Relaxed structures: Pm-3m RuAl(110) on P21/m Ta2Se3(10-1)

8 cells of RuAl(110) on 3 of Ta2Se3(10-1), with [1-1-1] along [010]; the film is strained by +1.9% and −0.7% in the plane and −0.3% along its normal. The learned potential PET-MAD placed the film on the substrate, for up to three pairs of terminations. DFT then relaxed up to 6 Å on each side of the interface, with the rest of the substrate held and the rest of the film rigid, and the same atoms of each slab alone.

The interface (48 Al, 48 Ru, 36 Se and 24 Ta atoms), relaxed in r2SCAN+rVV10:
156
Lattice="-10.2449 0 0 -3.415 -9.912 0 0 0 35.84" pbc="T T F"
Se -11.094 -3.503 6.92
Se -7.68 -3.503 6.92
Se -4.264 -3.503 6.92
Se -9.386 -0.27 7.051
Se -5.971 -0.27 7.051
Se -2.556 -0.27 7.051
Se -9.386 -6.493 7.346
Se -5.971 -6.493 7.346
Se -2.556 -6.493 7.346
Ta -11.093 -8.327 7.868
Ta -7.678 -8.327 7.868
Ta -4.263 -8.327 7.868
Ta -7.682 -1.62 8.634
Ta -4.267 -1.62 8.634
Ta -0.852 -1.62 8.634
Ta -9.389 -4.104 8.745
Ta -5.974 -4.104 8.745
Ta -2.559 -4.104 8.745
Ta -9.387 -7.296 9.884
Ta -5.972 -7.296 9.884
Ta -2.557 -7.296 9.884
Se -11.094 -9.212 10.211
Se -7.679 -9.212 10.211
Se -4.264 -9.212 10.211
Se -9.389 -2.21 10.419
Se -5.974 -2.21 10.419
Se -2.559 -2.21 10.419
Se -11.094 -5.309 10.52
Se -7.679 -5.309 10.52
Se -4.264 -5.309 10.52
Se -9.433 -7.359 12.825
Se -5.976 -7.401 12.848
Se -2.547 -7.376 12.823
Se -4.331 -0.677 12.901
Se -0.855 -0.686 12.914
Se -7.674 -0.642 12.886
Se -2.572 -3.565 13.302
Se -9.396 -3.595 13.361
Se -5.986 -3.607 13.405
Ta -7.705 -5.47 13.663
Ta -4.234 -5.455 13.69
Ta -11.142 -5.43 13.676
Ta -7.809 -8.652 14.525
Ta -4.135 -8.654 14.53
Ta -11.164 -8.649 14.588
Ta -9.328 -1.221 14.664
Ta -6.031 -1.193 14.748
Ta -2.626 -1.206 14.678
Ta -9.363 -4.547 15.814
Ta -2.66 -4.365 15.8
Ta -5.906 -4.522 15.869
Se -7.67 -6.488 15.988
Se -4.206 -6.455 16.098
Se -11.143 -6.396 16.115
Se -5.982 -9.167 16.254
Se -4.292 -2.377 16.283
Se -7.73 -2.539 16.404
Se -0.865 -2.441 16.382
Se -12.854 -9.389 16.486
Se -9.417 -9.266 16.477
Ru -2.494 -5.998 18.156
Ru -11.082 -8.531 18.346
Ru -7.593 -5.97 18.326
Ru -9.299 -3.485 18.411
Ru -4.251 -3.543 18.355
Ru -5.906 -1.05 18.414
Ru -0.742 -1.09 18.506
Ru -5.915 -8.546 18.59
Al -5.101 -5.993 18.622
Al -10.131 -5.942 18.581
Al -1.718 -3.568 18.628
Al -3.404 -8.459 18.733
Al -8.413 -8.43 18.696
Al -6.741 -3.597 18.684
Al -8.461 -1.033 18.739
Al -3.321 -1.04 18.696
Al -11.902 -7.217 20.527
Al -10.184 -9.706 20.554
Al -5.05 -9.749 20.645
Ru -9.362 -7.227 20.591
Al -6.802 -7.204 20.613
Ru -4.227 -7.21 20.639
Ru -11.043 -4.768 20.564
Al -8.476 -4.762 20.562
Ru -5.908 -4.77 20.65
Al -3.352 -4.783 20.552
Al -10.183 -2.284 20.603
Ru -7.602 -2.288 20.637
Al -5.055 -2.296 20.583
Ru -2.506 -2.316 20.639
Ru -12.739 -9.691 20.661
Ru -7.642 -9.732 20.671
Ru -11.047 -8.468 22.686
Al -8.492 -8.463 22.715
Ru -5.929 -8.476 22.706
Al -3.368 -8.468 22.728
Al -10.196 -5.989 22.699
Ru -7.645 -5.999 22.706
Al -5.074 -6 22.735
Ru -2.502 -5.998 22.683
Ru -9.329 -3.525 22.686
Al -6.768 -3.527 22.728
Ru -4.204 -3.53 22.694
Al -1.637 -3.539 22.71
Al -3.357 -1.05 22.729
Ru -0.795 -1.052 22.719
Al -8.48 -1.045 22.727
Ru -5.923 -1.04 22.699
Ru -12.751 -9.715 24.815
Al -10.19 -9.716 24.799
Ru -7.628 -9.715 24.815
Al -5.068 -9.716 24.799
Al -11.898 -7.238 24.799
Ru -9.336 -7.237 24.815
Al -6.776 -7.238 24.799
Ru -4.213 -7.237 24.815
Ru -11.043 -4.759 24.815
Al -8.483 -4.76 24.799
Ru -5.921 -4.759 24.815
Al -3.361 -4.76 24.799
Al -10.19 -2.282 24.799
Ru -7.628 -2.281 24.815
Al -5.068 -2.282 24.799
Ru -2.506 -2.281 24.815
Ru -11.045 -8.478 26.875
Al -8.483 -8.478 26.91
Ru -5.922 -8.478 26.875
Al -3.361 -8.478 26.91
Al -10.191 -6 26.91
Ru -7.63 -6 26.875
Al -5.068 -6 26.91
Ru -2.507 -6 26.875
Ru -9.337 -3.522 26.875
Al -6.776 -3.522 26.91
Ru -4.215 -3.522 26.875
Al -1.653 -3.522 26.91
Al -8.483 -1.044 26.91
Ru -5.922 -1.044 26.875
Al -3.361 -1.044 26.91
Ru -0.8 -1.044 26.875
Al -10.193 -9.718 28.935
Al -5.07 -9.718 28.935
Al -11.9 -7.24 28.935
Al -6.778 -7.24 28.935
Al -8.485 -4.762 28.935
Al -3.363 -4.762 28.935
Al -10.193 -2.284 28.935
Al -5.07 -2.284 28.935
Ru -12.753 -9.718 28.969
Ru -7.63 -9.718 28.969
Ru -9.338 -7.24 28.969
Ru -4.215 -7.24 28.969
Ru -11.045 -4.762 28.969
Ru -5.923 -4.762 28.969
Ru -7.63 -2.284 28.969
Ru -2.508 -2.284 28.969

The strained slab of Pm-3m RuAl(110) alone (48 Al and 48 Ru atoms), relaxed in r2SCAN+rVV10:
96
Lattice="-10.2449 0 0 -3.415 -9.912 0 0 0 24" pbc="T T F"
Ru -11.055 -8.445 6.779
Al -8.494 -8.447 6.803
Ru -5.933 -8.445 6.779
Al -3.372 -8.448 6.803
Al -10.199 -5.967 6.803
Ru -7.638 -5.969 6.779
Al -5.077 -5.967 6.803
Ru -2.516 -5.97 6.779
Ru -9.347 -3.489 6.779
Al -6.786 -3.491 6.803
Ru -4.225 -3.489 6.779
Al -1.664 -3.492 6.803
Al -8.491 -1.01 6.803
Ru -5.931 -1.014 6.779
Al -3.369 -1.011 6.803
Ru -0.808 -1.014 6.779
Al -10.201 -9.685 8.846
Al -5.078 -9.686 8.846
Al -11.909 -7.207 8.847
Al -6.786 -7.207 8.847
Al -8.493 -4.73 8.847
Al -3.371 -4.73 8.847
Al -10.201 -2.251 8.847
Al -5.079 -2.252 8.847
Ru -12.762 -9.685 8.879
Ru -7.64 -9.685 8.878
Ru -9.347 -7.207 8.878
Ru -4.225 -7.207 8.878
Ru -11.055 -4.729 8.879
Ru -5.932 -4.729 8.879
Ru -7.64 -2.251 8.878
Ru -2.517 -2.252 8.878
Ru -11.054 -8.446 10.945
Ru -5.932 -8.446 10.945
Ru -7.639 -5.968 10.946
Ru -2.517 -5.968 10.946
Ru -9.347 -3.49 10.946
Ru -4.224 -3.49 10.946
Ru -5.932 -1.012 10.945
Ru -0.809 -1.012 10.946
Al -8.493 -8.446 10.956
Al -3.371 -8.446 10.956
Al -10.201 -5.968 10.956
Al -5.078 -5.968 10.956
Al -6.786 -3.49 10.956
Al -1.663 -3.49 10.956
Al -8.493 -1.012 10.956
Al -3.371 -1.012 10.956
Al -10.201 -9.685 13.037
Al -5.079 -9.685 13.037
Al -11.909 -7.207 13.037
Al -6.786 -7.207 13.037
Al -8.494 -4.729 13.037
Al -3.371 -4.729 13.037
Al -10.201 -2.251 13.037
Al -5.079 -2.251 13.037
Ru -12.761 -9.684 13.052
Ru -7.639 -9.684 13.052
Ru -9.347 -7.207 13.052
Ru -4.224 -7.207 13.052
Ru -11.054 -4.729 13.052
Ru -5.932 -4.729 13.052
Ru -7.639 -2.251 13.052
Ru -2.517 -2.251 13.052
Ru -11.055 -8.448 15.112
Al -8.494 -8.448 15.147
Ru -5.933 -8.448 15.112
Al -3.371 -8.448 15.147
Al -10.201 -5.97 15.147
Ru -7.64 -5.97 15.112
Al -5.079 -5.97 15.147
Ru -2.518 -5.97 15.112
Ru -9.348 -3.492 15.112
Al -6.787 -3.492 15.147
Ru -4.226 -3.492 15.112
Al -1.664 -3.492 15.147
Al -8.494 -1.014 15.147
Ru -5.933 -1.014 15.112
Al -3.372 -1.014 15.147
Ru -0.811 -1.014 15.112
Ru -12.763 -9.688 17.207
Al -10.203 -9.687 17.173
Ru -7.641 -9.688 17.207
Al -5.081 -9.687 17.173
Al -11.911 -7.209 17.173
Ru -9.348 -7.21 17.207
Al -6.788 -7.209 17.173
Ru -4.226 -7.21 17.207
Ru -11.056 -4.732 17.207
Al -8.496 -4.731 17.173
Ru -5.933 -4.732 17.207
Al -3.373 -4.731 17.173
Al -10.203 -2.253 17.173
Ru -7.641 -2.254 17.207
Al -5.081 -2.253 17.173
Ru -2.518 -2.254 17.207
